Relaxed structures from a DFT study of these cases:
- Pd (Fm-3m)
- pseudomorphic Pd on Hf(0001)

They can include metastable forms and reference structures, such as a clean host or a free molecule. Learned potentials proposed many of the starting structures, and made any amorphous part.

Whole layers (Hf8Pd, net moment 0.9 μB), relaxed in r2SCAN+rVV10 with the first 2 atoms held:
9
Lattice="3.1861 0 0 1.5931 2.7592 0 0 0 39.6" pbc="T T F"
Hf 0 0 2
Hf 3.186 1.839 4.513
Hf 0 0 7.077
Hf 3.185 1.839 9.569
Hf 4.777 2.758 12.101
Hf 3.183 1.838 14.588
Hf 4.776 2.757 17.16
Hf 3.182 1.837 19.614
Pd 4.775 2.757 21.612

Whole layers (Hf8Pd, net moment 0.9 μB), relaxed in r2SCAN+rVV10 with the first 2 atoms held:
9
Lattice="3.1861 0 0 1.5931 2.7592 0 0 0 39.6" pbc="T T F"
Hf 0 0 2
Hf 3.186 1.839 4.513
Hf 0 0 7.077
Hf 3.186 1.839 9.571
Hf 0 0 12.1
Hf 3.186 1.839 14.589
Hf 0 0 17.161
Hf 3.186 1.839 19.609
Pd 1.593 0.92 21.572

Whole layers (Hf8Pd), relaxed in PBEsol with the first 2 atoms held:
9
Lattice="3.1596 0 0 1.5798 2.7363 0 0 0 39.2705" pbc="T T F"
Hf 0 0 1.983
Hf 3.16 1.824 4.475
Hf 0 0 7.013
Hf 3.16 1.824 9.503
Hf 0 0 12.006
Hf 3.16 1.824 14.49
Hf 0 0 17.034
Hf 3.16 1.824 19.477
Pd 1.58 0.912 21.439

Whole layers (Hf8Pd), relaxed in rev-vdW-DF2 with the first 2 atoms held:
9
Lattice="3.1784 0 0 1.5892 2.7526 0 0 0 39.5042" pbc="T T F"
Hf 0 0 1.995
Hf 3.178 1.835 4.502
Hf 0 0 7.056
Hf 3.178 1.835 9.561
Hf 0 0 12.08
Hf 3.178 1.835 14.579
Hf 0 0 17.141
Hf 3.178 1.835 19.595
Pd 1.589 0.918 21.578

Whole layers (Hf8Pd, net moment 0.5 μB), relaxed in RPBE with the first 2 atoms held:
9
Lattice="3.2338 0 0 1.6169 2.8005 0 0 0 40.1928" pbc="T T F"
Hf 0 0 2.03
Hf 3.234 1.867 4.58
Hf 0 0 7.183
Hf 3.234 1.867 9.721
Hf 0 0 12.295
Hf 3.234 1.867 14.826
Hf 0 0 17.445
Hf 3.234 1.867 19.932
Pd 1.617 0.933 21.941

Whole layers (Hf8Pd2, net moment 0.9 μB), relaxed in r2SCAN+rVV10 with the first 2 atoms held:
10
Lattice="3.1861 0 0 1.5931 2.7592 0 0 0 39.6" pbc="T T F"
Hf 0 0 2
Hf 3.186 1.839 4.513
Hf 0 0 7.077
Hf 3.186 1.839 9.572
Hf 4.778 2.759 12.101
Hf 3.185 1.839 14.595
Hf 4.778 2.759 17.142
Hf 3.185 1.839 19.626
Pd 1.593 0.919 21.546
Pd 3.186 1.839 23.55

Whole layers (Hf8Pd2, net moment 0.9 μB), relaxed in r2SCAN+rVV10 with the first 2 atoms held:
10
Lattice="3.1861 0 0 1.5931 2.7592 0 0 0 39.6" pbc="T T F"
Hf 0 0 2
Hf 3.186 1.839 4.513
Hf 0 0 7.076
Hf 3.186 1.839 9.569
Hf 0 0 12.098
Hf 3.186 1.839 14.588
Hf 0 0 17.14
Hf 3.186 1.839 19.621
Pd 1.593 0.92 21.547
Pd 0 0 23.608

Whole layers (Hf8Pd2), relaxed in PBEsol with the first 2 atoms held:
10
Lattice="3.1596 0 0 1.5798 2.7363 0 0 0 39.2705" pbc="T T F"
Hf 0 0 1.983
Hf 3.16 1.824 4.475
Hf 0 0 7.013
Hf 3.16 1.824 9.5
Hf 0 0 12.005
Hf 3.16 1.824 14.489
Hf 0 0 17.012
Hf 3.159 1.824 19.482
Pd 1.58 0.912 21.412
Pd 3.16 1.825 23.417

Whole layers (Hf8Pd2), relaxed in rev-vdW-DF2 with the first 2 atoms held:
10
Lattice="3.1784 0 0 1.5892 2.7526 0 0 0 39.5042" pbc="T T F"
Hf 0 0 1.995
Hf 3.178 1.835 4.502
Hf 0.001 0.001 7.056
Hf 3.18 1.836 9.558
Hf 0.003 0.002 12.08
Hf 3.182 1.837 14.578
Hf 0.004 0.002 17.123
Hf 3.182 1.837 19.602
Pd 1.593 0.919 21.554
Pd 3.182 1.837 23.602

Whole layers (Hf8Pd2, net moment 0.5 μB), relaxed in RPBE with the first 2 atoms held:
10
Lattice="3.2338 0 0 1.6169 2.8005 0 0 0 40.1928" pbc="T T F"
Hf 0 0 2.03
Hf 3.234 1.867 4.58
Hf 0 0 7.183
Hf 3.234 1.867 9.722
Hf 0.001 0 12.294
Hf 3.235 1.867 14.83
Hf 0.001 0 17.423
Hf 3.234 1.867 19.948
Pd 1.617 0.933 21.919
Pd 3.234 1.867 24.009

Whole layers (Hf8Pd3, net moment 1.7 μB), relaxed in r2SCAN+rVV10 with the first 2 atoms held:
11
Lattice="3.1861 0 0 1.5931 2.7592 0 0 0 39.6" pbc="T T F"
Hf 0 0 2
Hf 3.186 1.839 4.513
Hf 0 0 7.077
Hf 3.187 1.839 9.569
Hf 0.001 0 12.1
Hf 3.187 1.839 14.589
Hf 0.001 0 17.157
Hf 3.188 1.839 19.618
Pd 1.595 0.92 21.584
Pd 3.188 1.839 23.614
Pd 0.003 0 25.515

Whole layers (Hf8Pd3, net moment 1.6 μB), relaxed in r2SCAN+rVV10 with the first 2 atoms held:
11
Lattice="3.1861 0 0 1.5931 2.7592 0 0 0 39.6" pbc="T T F"
Hf 0 0 2
Hf 3.186 1.839 4.513
Hf 0.004 0.004 7.077
Hf 3.193 1.847 9.569
Hf 0.009 0.011 12.1
Hf 3.198 1.854 14.588
Hf 0.016 0.019 17.157
Hf 3.204 1.861 19.619
Pd 1.614 0.945 21.586
Pd 3.208 1.866 23.6
Pd 1.616 0.946 25.485

Whole layers (Hf8Pd3, net moment 0.5 μB), relaxed in PBEsol with the first 2 atoms held:
11
Lattice="3.1596 0 0 1.5798 2.7363 0 0 0 39.2705" pbc="T T F"
Hf 0 0 1.983
Hf 3.16 1.824 4.475
Hf 1.579 2.736 7.013
Hf 3.159 1.824 9.502
Hf 1.58 2.736 12.008
Hf 3.159 1.824 14.49
Hf 1.579 2.735 17.036
Hf 3.159 1.824 19.489
Pd 1.579 0.912 21.463
Pd 3.159 1.824 23.472
Pd 1.579 0.912 25.377

Whole layers (Hf8Pd3, net moment 0.5 μB), relaxed in rev-vdW-DF2 with the first 2 atoms held:
11
Lattice="3.1784 0 0 1.5892 2.7526 0 0 0 39.5042" pbc="T T F"
Hf 0 0 1.995
Hf 3.178 1.835 4.502
Hf 0.001 0.001 7.055
Hf 3.179 1.836 9.559
Hf 0.002 0.002 12.081
Hf 3.181 1.838 14.576
Hf 0.003 0.003 17.141
Hf 3.181 1.838 19.604
Pd 1.592 0.921 21.594
Pd 3.182 1.839 23.642
Pd 1.593 0.921 25.583

Whole layers (Hf8Pd3, net moment 1.1 μB), relaxed in RPBE with the first 2 atoms held:
11
Lattice="3.2338 0 0 1.6169 2.8005 0 0 0 40.1928" pbc="T T F"
Hf 0 0 2.03
Hf 3.234 1.867 4.58
Hf 4.849 2.799 7.183
Hf 3.231 1.864 9.72
Hf 4.847 2.796 12.296
Hf 3.229 1.861 14.826
Hf 4.845 2.793 17.441
Hf 3.227 1.859 19.944
Pd 1.61 0.925 21.953
Pd 3.226 1.857 24.056
Pd 1.609 0.924 26.027

Whole layers (Hf8Pd, net moment 1.6 μB), relaxed in r2SCAN+rVV10 with the first 2 atoms held:
9
Lattice="3.1861 0 0 1.5931 2.7592 0 0 0 39.6" pbc="T T F"
Hf 0 0 2
Hf 3.186 1.839 4.513
Hf 0 0 7.071
Hf 3.186 1.839 9.575
Hf 4.778 2.759 12.072
Hf 3.185 1.839 14.637
Hf 4.778 2.759 17.081
Pd 3.185 1.839 19.285
Hf 4.778 2.759 21.293

Whole layers (Hf8Pd, net moment 1.5 μB), relaxed in r2SCAN+rVV10 with the first 2 atoms held:
9
Lattice="3.1861 0 0 1.5931 2.7592 0 0 0 39.6" pbc="T T F"
Hf 0 0 2
Hf 3.186 1.839 4.513
Hf 0 0 7.071
Hf 3.186 1.839 9.578
Hf 0 0 12.074
Hf 3.186 1.839 14.645
Hf 0 0 17.082
Pd 3.186 1.839 19.334
Hf 1.593 0.92 21.385

Whole layers (Hf8Pd, net moment 0.7 μB), relaxed in PBEsol with the first 2 atoms held:
9
Lattice="3.1596 0 0 1.5798 2.7363 0 0 0 39.2705" pbc="T T F"
Hf 0 0 1.983
Hf 3.16 1.824 4.475
Hf 0 0 7.013
Hf 3.16 1.824 9.506
Hf 0 0 11.992
Hf 3.16 1.824 14.533
Hf 0 0 16.975
Pd 3.16 1.824 19.173
Hf 0 0 21.198

Whole layers (Hf8Pd, net moment 0.7 μB), relaxed in rev-vdW-DF2 with the first 2 atoms held:
9
Lattice="3.1784 0 0 1.5892 2.7526 0 0 0 39.5042" pbc="T T F"
Hf 0 0 1.995
Hf 3.178 1.835 4.502
Hf 0 0 7.056
Hf 3.178 1.835 9.566
Hf 0 0 12.067
Hf 3.178 1.835 14.627
Hf 0 0 17.079
Pd 3.179 1.835 19.299
Hf 0 0 21.341

Whole layers (Hf8Pd, net moment 1.3 μB), relaxed in RPBE with the first 2 atoms held:
9
Lattice="3.2338 0 0 1.6169 2.8005 0 0 0 40.1928" pbc="T T F"
Hf 0 0 2.03
Hf 3.234 1.867 4.58
Hf 0 0 7.178
Hf 3.234 1.867 9.728
Hf 4.85 2.8 12.268
Hf 3.233 1.867 14.877
Hf 4.85 2.8 17.361
Pd 3.233 1.866 19.613
Hf 4.85 2.8 21.669
